Relaxed point defects in Zn2P2O7 (C2/c)

Each is one defect in a periodic cell, named by the atoms that it adds and removes. Nearby atoms may have rearranged, and its site needn't be the most stable one. Unless it was free, the lattice is the bulk crystal's, which may come from another functional.

O in place of one P atom (O85P23Zn24, charge -2, atomic moments summing to 0.9 μB), loosely relaxed in r2SCAN:
132
Lattice="9.8245 4.1315 0.0301 -1.5796 8.2629 8.9935 -1.5796 -8.2629 8.9935" pbc="T T T"
O 8.951 4.008 0.995
O 4.544 1.257 1.064
Zn 3.047 2.632 1.4
O 1.679 1.073 1.662
O 2.259 -0.094 2.08
P 8.258 3.979 2.379
O 7.334 2.819 2.588
Zn 5.841 1.597 2.714
O 7.653 5.36 2.73
O 4.394 2.88 3.208
O -0.411 -0.231 3.399
O 4.941 0.149 3.886
O 0.483 2.929 4.052
O 0.898 -2.811 4.249
P 4.446 4.036 4.181
O 2.465 0.764 4.329
Zn 8.873 5.702 4.377
Zn -0.622 -1.552 4.827
O 7.374 7.007 4.779
P 3.776 0.29 4.915
O 5.737 3.827 5.063
O 3.233 4.032 5.106
O 7.945 1.141 5.275
O 3.645 -1.098 5.602
Zn 2.14 2.353 5.599
O 8.095 4.272 5.636
O 3.682 7.067 5.576
P 7.501 -0.176 5.833
P 7.508 8.126 5.799
O 4.098 1.4 5.94
Zn 2.178 -2.559 5.976
Zn 2.21 5.567 6.05
P 6.73 4.135 6.281
O 0.658 -1.246 6.406
O 6.225 8.285 6.61
O 6.246 -0.083 6.683
O 0.917 1.249 6.681
O 6.314 -2.917 6.784
O 8.61 -0.774 6.816
O 8.589 7.539 6.832
O 1.146 -4.186 6.853
O 1.186 4 6.856
O 6.298 5.364 7.015
Zn 4.909 -1.592 7.161
O 6.702 2.894 7.166
Zn 4.971 6.751 7.159
P 0.645 -0.051 7.352
O 3.386 -2.806 7.623
Zn 5.231 1.527 7.566
P -0.053 3.95 7.74
O 3.471 5.451 7.713
P -0.071 -4.332 7.755
O 3.967 2.977 8.139
O -0.636 -0.003 8.195
O -0.442 5.284 8.32
O -0.492 -3.035 8.38
O 1.768 -0.404 8.424
O 4.25 -0.089 8.432
O 4.25 8.195 8.375
O 1.766 7.996 8.457
P 3.642 -3.929 8.675
Zn 8.02 2.552 8.71
P 3.631 4.303 8.711
Zn 8.04 10.834 8.724
O 0.081 -5.479 8.756
O 0.062 2.851 8.8
Zn -1.433 -6.802 9.248
P 3.03 -0.136 9.327
O 6.647 1.259 9.341
P 3.069 8.186 9.333
O 6.577 9.526 9.253
Zn -1.387 1.539 9.352
O 2.325 -4.028 9.529
O 4.834 -3.636 9.482
O 2.406 4.236 9.631
O 4.839 4.818 9.62
O 7.193 -1.191 9.69
O 7.134 7.096 9.693
O 7.21 4.117 9.934
O 2.816 1.185 10.064
O 3.086 -1.297 10.298
P 6.746 0.092 10.306
O 3.092 7.007 10.283
P 6.714 8.408 10.279
Zn 1.373 2.627 10.431
O 0.15 7.035 10.551
P 5.882 4.256 10.681
Zn 1.663 -2.62 10.787
Zn 1.672 5.683 10.809
O -0.067 1.225 10.912
O 0.277 -1.258 11.113
O 5.435 -0.015 11.088
O 5.438 8.284 11.111
O 5.424 2.964 11.276
O 7.838 8.959 11.281
O 0.407 -4.161 11.413
O 7.802 0.552 11.434
O 0.409 4.196 11.395
Zn 4.165 1.526 11.612
O 5.922 5.395 11.699
P -0.081 0.006 11.832
Zn 4.542 -1.655 11.897
O 2.682 2.814 12.188
Zn 4.435 6.814 12.16
P -0.807 -4.023 12.322
P -0.854 4.307 12.256
O 2.998 -2.893 12.442
O 3.003 5.316 12.407
O -1.412 -0.08 12.587
O 3.46 0.059 12.848
O -1.257 2.994 12.859
O 0.977 0.358 12.96
P 2.81 3.986 13.146
Zn 7.25 5.688 13.202
O -0.652 -2.86 13.29
P 2.288 0.12 13.814
O 5.784 7.001 13.758
Zn -2.108 -1.553 13.871
O 4.122 3.665 13.97
O 1.64 4.068 14.106
O 6.411 1.157 14.204
O 6.491 4.167 14.398
O 2.349 1.309 14.754
P 5.149 4.07 15.135
O -0.777 -1.255 15.398
Zn 0.887 2.608 15.352
O -0.507 1.229 15.518
O 5.15 2.885 16.095
P -0.859 -0.009 16.278
Zn 3.653 1.61 16.601
O 2.152 2.976 16.872
O -2.217 0.049 16.973

O in place of one P atom (O85P23Zn24, charge -4, atomic moments summing to 0.8 μB), loosely relaxed in r2SCAN:
132
Lattice="9.8245 4.1315 0.0301 -1.5796 8.2629 8.9935 -1.5796 -8.2629 8.9935" pbc="T T T"
O 8.892 4.069 0.919
O 4.697 1.316 1.165
Zn 3.067 2.619 1.515
O 1.743 1.32 1.661
P 7.629 4.028 1.772
O 7.362 5.333 2.412
O 7.579 2.844 2.749
Zn 5.955 1.584 2.936
O 4.472 2.894 3.285
O 0.607 -0.742 3.444
Zn 1.07 1.137 3.399
O 4.564 5.387 3.533
O 1.967 -1.306 3.672
O 0.348 2.957 3.826
O 4.84 0.124 3.897
P 4.468 4.057 4.256
O 0.371 -3.178 4.413
Zn 8.897 2.608 4.476
O 2.542 1.064 4.68
O 7.056 6.77 4.75
O 7.473 1.192 4.952
P 3.845 0.358 5.055
O 5.742 3.84 5.126
O 3.262 4.056 5.19
Zn 1.975 -2.301 5.466
O 8.135 4.124 5.523
P 7.455 -0.122 5.704
P 7.395 7.885 5.671
O 3.655 -1.008 5.773
O 4.402 1.415 6.023
Zn 2.197 5.648 6.003
Zn 2.6 2.5 6.335
P 6.834 4.101 6.261
O -1.001 -4.495 6.426
O 0.737 -1.027 6.394
O 8.641 7.289 6.52
O 6.371 -2.938 6.746
O 6.258 8.145 6.68
O 6.388 -0.162 6.788
O 1.171 4.019 6.846
O 1.335 -3.851 6.903
O 6.43 5.323 7.042
Zn 5.007 -1.566 7.178
O 1.35 1.318 7.24
O 6.746 2.881 7.19
Zn 5.003 6.658 7.221
P 0.782 -0.034 7.512
P -0.216 3.961 7.476
O -0.831 5.348 7.508
P -0.001 -4.066 7.616
Zn 5.369 1.494 7.722
O 3.405 5.492 7.711
O 3.84 3.021 8.021
O 3.947 -2.878 8.143
O -0.577 0.1 8.227
O -0.489 -2.82 8.291
O 4.228 8.141 8.431
O 1.776 8.385 8.446
O 0.079 -5.254 8.531
O 4.215 -0.079 8.46
O 1.759 -0.688 8.629
Zn 8.024 2.67 8.736
P 3.519 4.333 8.708
P 3.688 -4.172 8.82
O -0.215 3.182 8.784
Zn 8.137 10.838 8.84
O 6.541 9.522 9.25
O 6.638 1.302 9.316
Zn -1.43 1.615 9.299
Zn -1.205 -6.636 9.374
P 3.04 -0.191 9.414
P 3.036 8.275 9.388
O 4.806 4.791 9.531
O 6.9 7.019 9.564
O 2.446 -4.076 9.709
O 7.211 -1.128 9.729
O 2.35 4.241 9.652
O 0.027 6.461 9.686
O 4.874 -4.614 9.76
O 7.172 4.152 9.924
O 2.773 1.148 10.097
P 6.618 8.344 10.211
P 6.779 0.167 10.333
O 2.899 7.071 10.3
O 3.223 -1.316 10.422
Zn 1.304 2.763 10.463
P 5.822 4.25 10.631
O -0.04 1.281 10.822
Zn 1.715 -2.548 10.912
O 5.489 0.075 11.141
Zn 1.249 6.095 11.112
O 5.385 8.268 11.118
O 0.376 -1.159 11.158
O 5.343 2.949 11.173
O 7.811 8.766 11.156
O -1.936 -3.388 11.302
O 0.466 -3.996 11.501
Zn 4.113 1.543 11.635
O 0.34 4.193 11.601
O 5.812 5.36 11.675
P -0.094 0.101 11.818
Zn 4.56 -1.546 12.037
Zn 4.354 6.794 12.094
O 2.619 2.874 12.198
P -0.827 -3.952 12.312
P -1.03 4.114 12.269
O 2.929 5.389 12.402
O -1.422 -0.053 12.503
O -1.377 2.722 12.677
O 3.394 0.153 12.87
O 0.93 0.512 12.984
P 2.759 4.061 13.131
Zn 7.159 5.499 13.221
O -0.755 -2.863 13.39
O 5.745 6.956 13.737
P 2.225 0.198 13.835
O 4.092 3.718 13.917
O 6.226 0.914 13.989
O 1.634 4.199 14.147
Zn -2.263 -1.893 14.419
O 6.468 3.977 14.399
O 2.061 -1.131 14.568
O 2.327 1.364 14.805
P 5.108 4.015 15.121
Zn 0.81 2.751 15.325
O -0.56 1.37 15.403
O -0.71 -1.114 15.458
O 5.024 2.845 16.079
P -0.868 0.179 16.272
Zn 3.651 1.466 16.542
O -2.246 0.236 16.907
O 2.065 2.883 16.877

Zn in place of one O atom (O83P24Zn25, charge +2), loosely relaxed in r2SCAN:
132
Lattice="9.8245 4.1315 0.0301 -1.5796 8.2629 8.9935 -1.5796 -8.2629 8.9935" pbc="T T T"
O 8.895 4.21 0.829
O 4.408 1.167 1.08
Zn 3.235 2.735 1.405
P 7.547 4.251 1.581
Zn 0.601 1.926 1.689
O 7.096 2.96 2.164
Zn 5.82 1.551 2.619
O 7.56 5.387 2.601
P 1.431 0.107 2.803
O 4.322 2.823 3.168
O 0.274 2.916 3.524
O 4.658 5.304 3.465
O 0.177 -0.095 3.696
O 5.056 0.086 3.856
O 2.576 0.541 3.867
P 4.435 3.97 4.173
O 0.903 -2.839 4.268
Zn 8.77 5.588 4.29
P 3.83 0.178 4.763
O 7.427 6.963 4.76
Zn -0.534 -1.593 4.93
O 5.735 3.595 4.982
O 3.257 4.029 5.13
O 8.127 1.029 5.426
O 3.578 -1.156 5.469
O 8.077 4.106 5.466
O 3.963 1.323 5.754
P 7.548 8.09 5.793
Zn 2.122 -2.662 5.942
P 7.559 -0.265 5.872
Zn 2.216 5.614 6.005
P 6.717 4.024 6.167
Zn 2.49 2.546 6.409
O 0.734 -1.326 6.503
O 6.242 -0.127 6.633
O 6.267 8.179 6.621
O 1.156 1.142 6.675
O -1.155 3.411 6.76
O 6.291 5.3 6.799
O 6.414 -2.951 6.918
O 1.236 4.049 6.915
O 1.162 -4.272 6.979
Zn 4.874 -1.521 7.003
O 8.568 -0.925 7.032
O 6.702 2.839 7.126
Zn 4.978 6.691 7.147
P 0.728 -0.091 7.401
Zn 5.255 1.499 7.529
O 3.502 -2.803 7.605
O 3.491 5.451 7.719
P -0.031 3.948 7.769
P -0.035 -4.386 7.902
O 3.813 2.95 7.947
O -0.625 0.027 8.107
Zn 7.853 -2.568 8.235
O 4.193 -0.07 8.322
O -0.42 5.267 8.37
O 4.191 8.182 8.366
O -0.485 -3.09 8.484
O 1.7 7.802 8.523
P 3.666 -3.92 8.621
O 1.728 -0.462 8.587
Zn 8.046 2.564 8.666
P 3.619 4.277 8.68
Zn 8.091 10.809 8.72
O 0.111 2.816 8.781
O 0.147 -5.528 8.945
O 6.619 1.187 9.164
O 6.622 9.527 9.235
P 3.069 -0.133 9.348
P 3.022 8.1 9.334
O 4.968 -3.519 9.421
Zn -1.342 1.521 9.367
O 4.94 4.595 9.484
O 2.507 -3.935 9.612
O 2.46 4.212 9.663
O 7.18 7.093 9.698
O 7.369 -1.182 9.772
O 7.299 4.051 9.936
O 2.892 1.196 10.074
O 3.242 -1.294 10.311
P 6.795 0.172 10.264
O 3.144 6.942 10.305
P 6.762 8.41 10.27
Zn 1.387 2.625 10.461
P 5.947 4.162 10.641
Zn 1.768 -2.507 10.908
O -0.033 1.221 10.925
Zn 1.64 5.706 10.854
O 5.539 0.003 11.091
O 0.289 7.136 11.058
O 5.476 8.305 11.103
O -1.922 -3.314 11.196
O 0.387 -1.235 11.286
O 5.527 2.886 11.294
O -1.969 4.857 11.257
O 0.464 -4.074 11.37
O 0.425 4.186 11.399
Zn 4.188 1.543 11.642
O 5.921 5.348 11.611
P -0.034 0.055 11.906
Zn 4.494 6.738 12.015
Zn 4.541 -1.504 12.087
P -0.823 -3.933 12.183
O 2.714 2.814 12.229
P -0.843 4.293 12.247
O 2.985 5.327 12.452
O -1.38 -0.067 12.629
O -1.257 2.986 12.847
O 3.465 0.081 12.868
O 0.989 0.505 13.043
Zn 7.273 5.662 13.105
P 2.785 3.998 13.167
O -0.715 -2.962 13.323
Zn -2.133 -1.575 13.847
O 5.85 6.918 13.81
P 2.298 0.153 13.851
O 4.082 3.742 14.053
O 1.611 4.034 14.139
O 6.364 1.14 14.179
O 6.491 4.151 14.399
O 2.088 -1.183 14.557
O 2.439 1.316 14.822
P 5.171 4.017 15.138
O -0.816 -1.269 15.386
Zn 0.933 2.547 15.354
O -0.431 1.205 15.662
O 5.154 2.853 16.111
P -0.849 -0.064 16.32
Zn 3.726 1.472 16.569
O -2.228 0.053 16.997
O 2.268 2.982 16.962

Zn in place of one O atom (O83P24Zn25, charge +4), loosely relaxed in r2SCAN:
132
Lattice="9.8245 4.1315 0.0301 -1.5796 8.2629 8.9935 -1.5796 -8.2629 8.9935" pbc="T T T"
O 8.88 4.13 1.021
O 4.306 1.174 1.09
P 7.462 4.09 1.662
O 7.075 2.828 2.332
Zn 9.388 5.656 2.404
O 7.437 5.292 2.621
Zn 5.7 1.491 2.659
P 1.372 -1.027 3.206
O 4.296 2.815 3.213
O 4.619 5.315 3.447
O 0.089 -0.273 3.486
O 0.335 2.772 3.685
O 4.981 -0.01 3.835
O 1.115 -2.481 3.931
O 2.461 -0.231 3.974
P 4.421 3.985 4.178
P 3.83 -0.073 4.821
O 7.448 7.047 4.778
Zn -0.765 -1.427 5.049
O 5.728 3.673 5.032
O 3.249 4.052 5.144
O 8.167 1.08 5.214
Zn -0.712 1.882 5.314
O 8.059 4.313 5.516
O 3.827 -1.352 5.644
O 3.707 1.169 5.657
P 7.58 -0.166 5.79
P 7.482 8.218 5.774
Zn 2.218 5.639 6.006
Zn 2.283 -2.617 6.166
P 6.69 4.121 6.218
Zn 2.5 2.565 6.338
O 0.783 -1.234 6.364
O 0.86 1.263 6.407
O 6.258 0.032 6.524
O -1.127 3.489 6.684
O 6.255 8.263 6.655
O 1.184 -4.161 6.887
O 1.265 4.056 6.943
O 6.272 5.375 6.891
O 8.583 -0.727 6.961
O 6.61 -2.829 7.083
O 6.777 2.898 7.13
Zn 5.084 -1.54 7.2
Zn 4.952 6.766 7.198
P 0.703 0.002 7.28
Zn 5.361 1.522 7.613
O 3.587 -2.811 7.717
O 3.53 5.426 7.724
P -0.004 -4.264 7.831
P -0.013 3.983 7.78
O 3.879 2.912 7.855
O -0.574 0.043 8.094
O 1.905 -0.103 8.263
O -0.367 -2.952 8.447
Zn 8.154 -2.402 8.358
O 4.358 -0.064 8.397
O -0.434 5.283 8.376
O 1.732 7.819 8.425
O 4.197 8.264 8.377
P 3.683 4.221 8.632
P 3.614 -4.003 8.654
Zn 8.098 2.58 8.75
O 0.091 2.804 8.739
Zn 8.068 10.857 8.718
O 0.117 -5.445 8.816
O 6.716 1.131 9.199
O 6.576 9.591 9.23
P 3.124 -0.069 9.296
P 2.997 8.145 9.3
O 4.952 -3.793 9.446
Zn -1.369 1.559 9.388
O 4.971 4.507 9.489
O 2.453 -3.964 9.633
O 2.504 4.103 9.593
O 7.169 7.15 9.651
O 7.31 -1.28 9.852
O 7.345 4.063 9.935
O 2.97 1.237 10.072
O 3.072 -1.282 10.18
O 3.146 6.963 10.239
P 6.71 8.45 10.229
P 6.775 0.099 10.302
Zn 1.515 -5.537 10.353
Zn 1.453 2.553 10.437
Zn 1.753 5.631 10.625
P 5.993 4.146 10.662
O 0.208 6.977 10.797
Zn 1.696 -2.515 10.905
O -0.038 1.258 10.929
O 5.483 -0.042 11.081
O 5.464 8.307 11.1
O 0.285 -1.24 11.246
O -1.961 4.903 11.202
O -1.965 -3.471 11.3
O 5.628 2.865 11.338
O 0.448 4.163 11.27
O 0.438 -4.154 11.405
O 5.958 5.361 11.594
Zn 4.241 1.555 11.701
P -0.056 0.066 11.889
Zn 4.499 6.711 11.968
P -0.796 4.356 12.092
P -0.824 -4.044 12.244
Zn 4.543 -1.545 12.189
O 2.82 2.854 12.309
O 2.928 5.37 12.36
O -1.396 0.005 12.639
O 3.474 0.063 12.878
O 0.999 0.476 13
O -1.204 3.257 12.998
P 2.782 4.089 13.183
Zn 7.299 5.725 13.156
O -0.757 -3.055 13.373
Zn -2.155 -1.537 13.8
P 2.293 0.158 13.846
O 5.872 6.964 13.781
O 1.529 4.105 14.063
O 6.274 1.265 14.159
O 4.004 4.069 14.2
O 6.48 4.211 14.411
O 2.082 -1.162 14.584
O 2.407 1.348 14.784
P 5.197 4.153 15.217
O -0.851 -1.262 15.346
Zn 0.865 2.565 15.26
O -0.515 1.231 15.59
O 5.108 2.949 16.138
P -0.872 -0.05 16.272
Zn 3.669 1.569 16.543
O 2.125 2.931 16.917
O -2.219 0.055 17.021

Zn in place of one O atom (O83P24Zn25, charge -2), loosely relaxed in r2SCAN:
132
Lattice="9.8245 4.1315 0.0301 -1.5796 8.2629 8.9935 -1.5796 -8.2629 8.9935" pbc="T T T"
O 8.725 4.141 0.695
O 4.368 1.219 1.056
Zn 2.815 2.543 1.488
P 7.504 4.225 1.618
O 1.341 1.068 1.754
O 6.988 2.939 2.172
P 1.226 -0.301 2.591
O 7.602 5.365 2.618
Zn 5.709 1.571 2.65
O -0.256 -0.573 3.056
O 4.196 2.806 3.24
O -0.099 3.189 3.373
O 4.659 5.288 3.485
O 5.053 0.143 3.91
P 4.426 3.966 4.197
O 0.93 -2.868 4.315
Zn -0.664 1.502 4.256
Zn 1.708 0.893 4.507
Zn -0.588 -1.546 4.76
O 7.378 6.894 4.771
P 3.853 0.248 4.926
O 5.767 3.594 4.942
O 7.986 1.124 5.198
O 3.303 4.087 5.215
O 8.111 4.168 5.448
O 3.792 -1.159 5.638
P 7.571 -0.192 5.782
P 7.533 8.029 5.767
Zn 2.266 -2.558 5.964
O 4.226 1.367 5.955
Zn 2.17 5.61 5.957
P 6.749 4.055 6.12
Zn 2.474 2.471 6.296
O 0.864 -1.099 6.411
O -1.077 -4.92 6.666
O 6.369 -0.099 6.703
O -1.146 3.311 6.701
O 6.288 8.166 6.654
O 6.362 -2.957 6.843
O 6.245 5.301 6.769
O 1.267 -4.154 6.927
O 1.232 4.01 6.889
O 6.746 2.885 7.09
Zn 4.957 6.713 7.135
Zn 5.034 -1.566 7.163
O 1.53 1.167 7.428
P 0.862 -0.145 7.61
Zn 5.287 1.505 7.579
Zn 5.396 9.77 7.639
P -0.035 -4.3 7.71
O 3.489 -2.822 7.691
P -0.063 3.939 7.696
O 3.435 5.51 7.725
O 3.836 3.013 7.992
O -0.495 5.292 8.135
O -0.536 -2.988 8.232
O -0.543 -0.014 8.21
O 4.199 -0.158 8.426
O 4.229 8.203 8.418
O 1.754 7.834 8.453
Zn 8.001 2.597 8.633
P 3.602 -3.955 8.697
P 3.59 4.332 8.676
O 0.081 -5.402 8.76
O 1.752 -0.845 8.758
O 0.026 2.908 8.817
Zn -1.561 6.714 8.956
O 6.465 1.399 9.191
Zn -1.462 -6.669 9.262
P 3.015 8.149 9.339
O 6.696 9.531 9.297
P 3.084 -0.271 9.443
Zn -1.345 1.539 9.387
O 4.875 4.74 9.518
O 2.407 -4.052 9.637
O 4.837 -3.507 9.552
O 7.161 -0.994 9.587
O 2.413 4.243 9.648
O 7.131 7.076 9.703
O 7.239 4.125 9.907
O 2.816 1.083 10.106
P 6.746 0.299 10.214
O 3.066 6.995 10.327
P 6.734 8.39 10.309
Zn 1.401 2.614 10.409
O 3.329 -1.359 10.471
O -0.069 6.828 10.512
P 5.901 4.255 10.639
Zn 1.559 5.722 10.788
Zn 1.781 -2.608 10.928
O -0.026 1.239 10.921
O -1.875 -3.091 10.976
O 5.42 8.31 11.081
O 5.567 0.145 11.17
O 0.501 -1.187 11.325
O 5.443 2.987 11.272
O 0.409 -4.063 11.38
O 0.417 4.137 11.441
O 7.818 8.863 11.388
Zn 4.179 1.553 11.632
O 5.92 5.415 11.632
P -0.007 0.079 11.92
P -0.94 -3.833 12.068
Zn 4.646 -1.519 12.1
Zn 4.432 6.794 12.113
O 2.708 2.821 12.194
P -0.829 4.242 12.318
O 2.97 5.328 12.395
O -1.365 -0.052 12.602
O 3.467 0.108 12.894
O -1.205 2.935 12.951
O 0.991 0.576 13.066
P 2.832 4.003 13.142
O -0.749 -2.85 13.22
Zn 7.249 5.661 13.18
O 5.805 6.972 13.729
Zn -2.173 -1.582 13.888
P 2.304 0.196 13.869
O 4.158 3.721 13.946
O 1.689 4.056 14.146
O 6.367 1.078 14.164
O 6.509 4.154 14.391
O 2.069 -1.143 14.563
O 2.459 1.342 14.853
P 5.176 4.041 15.15
O -0.791 -1.221 15.341
Zn 0.974 2.606 15.406
O -0.393 1.238 15.629
O 5.174 2.835 16.058
P -0.847 -0.02 16.294
O -2.199 0.083 16.974
O 2.292 2.968 17.003

Zn in place of one O atom (O83P24Zn25, charge -4), loosely relaxed in r2SCAN:
132
Lattice="9.8245 4.1315 0.0301 -1.5796 8.2629 8.9935 -1.5796 -8.2629 8.9935" pbc="T T T"
O 8.796 4.16 0.795
O 4.773 1.15 1.161
P 7.506 4.194 1.58
Zn 3.224 2.465 1.745
O 7.067 2.879 2.099
Zn 1.342 1.642 2.644
O 7.431 5.313 2.619
P 1.324 -0.519 2.71
Zn 5.986 1.495 2.951
O -0.02 -0.976 3.28
O 4.634 2.886 3.374
O 2.546 -1.016 3.839
O 4.954 -0.191 3.805
Zn 9.098 5.821 3.809
O 0.11 3.694 4.16
P 4.461 4.091 4.262
O 0.849 -3.081 4.433
O 7.264 1.391 4.609
P 3.716 -0.361 4.693
O 7.4 6.984 4.718
Zn -0.731 -1.648 4.889
Zn 1.77 1.983 4.936
O 3.187 4.046 5.062
O 5.656 4.035 5.291
O 3.453 0.913 5.439
O 8.138 4.21 5.445
P 7.32 0.174 5.537
O 3.696 7.064 5.621
O 3.885 -1.528 5.679
P 7.578 8.09 5.752
Zn 2.171 -2.662 6.009
Zn 2.218 5.553 5.992
O 8.678 0.557 6.282
P 6.878 4.171 6.28
O 0.712 -1.246 6.399
O 6.193 0.118 6.564
O 6.295 8.202 6.595
O 1.074 1.257 6.742
O -1.151 3.371 6.716
O 6.29 -2.905 6.84
O 1.234 4.094 6.898
O 1.146 -4.196 6.985
O 6.843 2.891 7.126
O 6.61 5.391 7.129
Zn 5.101 6.662 7.161
Zn 5.012 -1.56 7.292
P 0.71 -0.04 7.341
P -0.282 -4.122 7.532
Zn 5.315 1.578 7.635
P -0.028 3.976 7.695
O 3.598 5.4 7.689
Zn 5.451 9.744 7.677
O -0.866 -5.453 7.841
O 3.368 -2.835 7.774
O 4.007 2.923 8.054
O -0.597 0.012 8.151
O -0.522 5.269 8.25
O 4.246 -0.068 8.386
O 4.381 8.12 8.393
O 1.779 -0.476 8.462
O -0.423 -3.01 8.554
O 1.896 7.939 8.563
P 3.567 -3.999 8.723
P 3.701 4.245 8.671
Zn 8.088 2.579 8.78
O 0.078 2.884 8.779
Zn -1.479 6.76 9.087
P 3.044 -0.145 9.324
Zn -1.345 1.54 9.276
O 6.483 1.466 9.296
O 6.768 9.5 9.335
P 3.218 8.119 9.388
O 4.868 -3.554 9.472
Zn -1.218 -6.381 9.58
O 2.495 4.174 9.615
O 4.932 4.714 9.588
O 7.121 7.02 9.622
O 2.435 -4.136 9.731
O 6.999 -0.945 9.712
O 2.833 1.182 10.045
O 7.292 4.097 9.984
O 3.176 -1.302 10.293
P 6.677 0.357 10.338
O 3.219 6.875 10.272
P 6.801 8.322 10.297
Zn 1.379 2.618 10.37
O 0.075 6.68 10.575
P 5.954 4.231 10.703
Zn 1.684 5.625 10.802
Zn 1.693 -2.538 10.871
O -0.071 1.342 10.936
O 0.362 -1.059 11.048
O 5.515 8.218 11.106
O 5.435 0.195 11.224
O 7.805 1.046 11.248
O -1.911 4.56 11.342
O 5.463 2.996 11.37
O 0.343 -3.789 11.46
O 0.495 4.063 11.537
Zn 4.137 1.581 11.667
O 5.974 5.405 11.692
P -0.092 0.116 11.856
Zn 4.469 6.666 11.949
Zn 4.55 -1.503 12.098
P -0.876 -3.519 12.297
O 2.69 2.732 12.274
P -0.782 4.105 12.373
O 3.018 5.201 12.39
O 3.029 -2.864 12.467
O -1.435 0.016 12.568
O 3.405 0.062 12.871
O 0.937 0.414 13.048
O -1.137 2.781 12.983
O -0.579 -2.326 13.216
P 2.832 3.925 13.201
Zn 7.229 5.682 13.302
O 5.874 7.119 13.802
P 2.26 0.125 13.873
O 4.167 3.672 14.006
Zn -2.133 -1.488 14.075
O 6.374 1.186 14.224
O 1.688 3.99 14.198
O 6.5 4.211 14.503
O 2.391 1.293 14.83
P 5.143 4.074 15.224
Zn 0.917 2.563 15.448
O -0.724 -1.24 15.522
O -0.412 1.218 15.704
O 5.142 2.894 16.156
P -0.787 -0.027 16.445
O 2.249 2.946 16.979
O -2.103 0.043 17.165

Zn in place of one O atom (O83P24Zn25, charge +3, atomic moments summing to 0.6 μB), loosely relaxed in r2SCAN:
132
Lattice="9.8245 4.1315 0.0301 -1.5796 8.2629 8.9935 -1.5796 -8.2629 8.9935" pbc="T T T"
O 8.883 4.076 0.944
O 4.323 1.181 1.081
P 7.538 4.144 1.713
Zn 0.06 1.467 2.188
O 7.115 2.896 2.409
Zn 5.706 1.544 2.625
O 7.652 5.36 2.63
P 1.377 -1.087 3.231
O 4.292 2.804 3.242
O 4.67 5.307 3.434
O 0.083 -0.362 3.508
O 0.295 2.845 3.745
O 4.965 0.001 3.838
O 1.131 -2.549 3.953
O 2.458 -0.3 4.016
P 4.433 3.987 4.176
P 3.833 -0.092 4.839
O 7.406 7.042 4.802
Zn -0.798 -1.437 5.038
O 8.072 1.1 5.13
O 5.719 3.678 5.063
O 3.25 4.081 5.132
Zn -0.729 1.865 5.195
O 8.054 4.319 5.531
O 3.86 -1.367 5.677
P 7.537 -0.154 5.747
O 3.682 1.15 5.672
P 7.476 8.214 5.786
Zn 2.215 5.648 5.985
Zn 2.31 -2.606 6.21
P 6.689 4.13 6.235
Zn 2.486 2.569 6.301
O 0.768 -1.235 6.359
O 0.84 1.267 6.388
O 6.241 0.034 6.528
O -1.134 3.479 6.682
O 6.256 8.271 6.679
O 1.187 -4.145 6.844
O 8.589 -0.698 6.851
O 1.259 4.055 6.926
O 6.27 5.377 6.923
O 6.628 -2.827 7.104
O 6.776 2.902 7.139
Zn 4.946 6.769 7.192
Zn 5.093 -1.558 7.259
P 0.686 0.01 7.263
Zn 5.355 1.525 7.621
O 3.52 5.427 7.723
P -0.033 -4.248 7.751
O 3.569 -2.82 7.79
O 3.864 2.911 7.841
P -0.02 3.976 7.76
O -0.586 0.051 8.09
O 1.887 -0.1 8.254
O -0.406 -2.939 8.368
Zn 8.165 -2.428 8.441
O 4.34 -0.064 8.402
O -0.437 5.277 8.361
O 4.196 8.254 8.375
O 1.732 7.8 8.451
P 3.673 4.217 8.623
O 0.072 -5.428 8.721
P 3.609 -4.018 8.736
O 0.089 2.804 8.73
Zn 8.077 10.853 8.715
Zn 8.088 2.591 8.75
O 6.66 1.216 9.231
O 6.576 9.588 9.236
P 3.1 -0.076 9.294
P 3.005 8.144 9.312
Zn -1.375 1.562 9.376
O 4.961 4.493 9.482
O 4.908 -3.729 9.574
O 2.497 4.096 9.588
O 2.406 -4.066 9.662
O 7.235 -1.215 9.747
O 7.155 7.145 9.664
O 7.335 4.074 9.942
O 2.953 1.231 10.071
O 3.043 -1.29 10.173
O 3.159 6.959 10.25
P 6.709 8.453 10.238
P 6.746 0.122 10.283
Zn 1.271 -5.675 10.395
Zn 1.445 2.535 10.412
Zn 1.769 5.612 10.641
P 5.981 4.153 10.663
O 0.223 6.909 10.825
Zn 1.703 -2.567 10.9
O -0.044 1.255 10.92
O 5.458 -0.02 11.08
O 5.46 8.333 11.108
O 0.309 -1.232 11.24
O -1.949 4.888 11.202
O 7.837 0.676 11.314
O 0.45 4.118 11.279
O 0.412 -4.114 11.432
O 5.614 2.889 11.365
O 5.938 5.378 11.58
Zn 4.241 1.546 11.704
P -0.05 0.065 11.886
Zn 4.486 6.732 11.975
P -0.795 4.322 12.098
Zn 4.624 -1.569 12.162
P -0.86 -4.005 12.259
O 2.839 2.856 12.324
O 2.923 5.369 12.367
O -1.393 0.012 12.631
O 3.477 0.055 12.872
O 1.003 0.486 12.999
O -1.231 3.22 12.987
Zn 7.268 5.728 13.131
P 2.794 4.09 13.195
O -0.776 -2.98 13.359
O 5.814 6.966 13.748
Zn -2.162 -1.516 13.811
P 2.302 0.162 13.839
O 1.552 4.103 14.087
O 6.277 1.255 14.163
O 4.023 4.1 14.204
O 6.49 4.229 14.407
O 2.084 -1.156 14.582
O 2.425 1.348 14.783
P 5.212 4.166 15.226
O -0.83 -1.256 15.346
Zn 0.912 2.575 15.306
O -0.456 1.226 15.614
O 5.129 2.945 16.12
P -0.848 -0.051 16.281
Zn 3.688 1.574 16.56
O -2.207 0.049 16.994
O 2.193 2.943 16.953
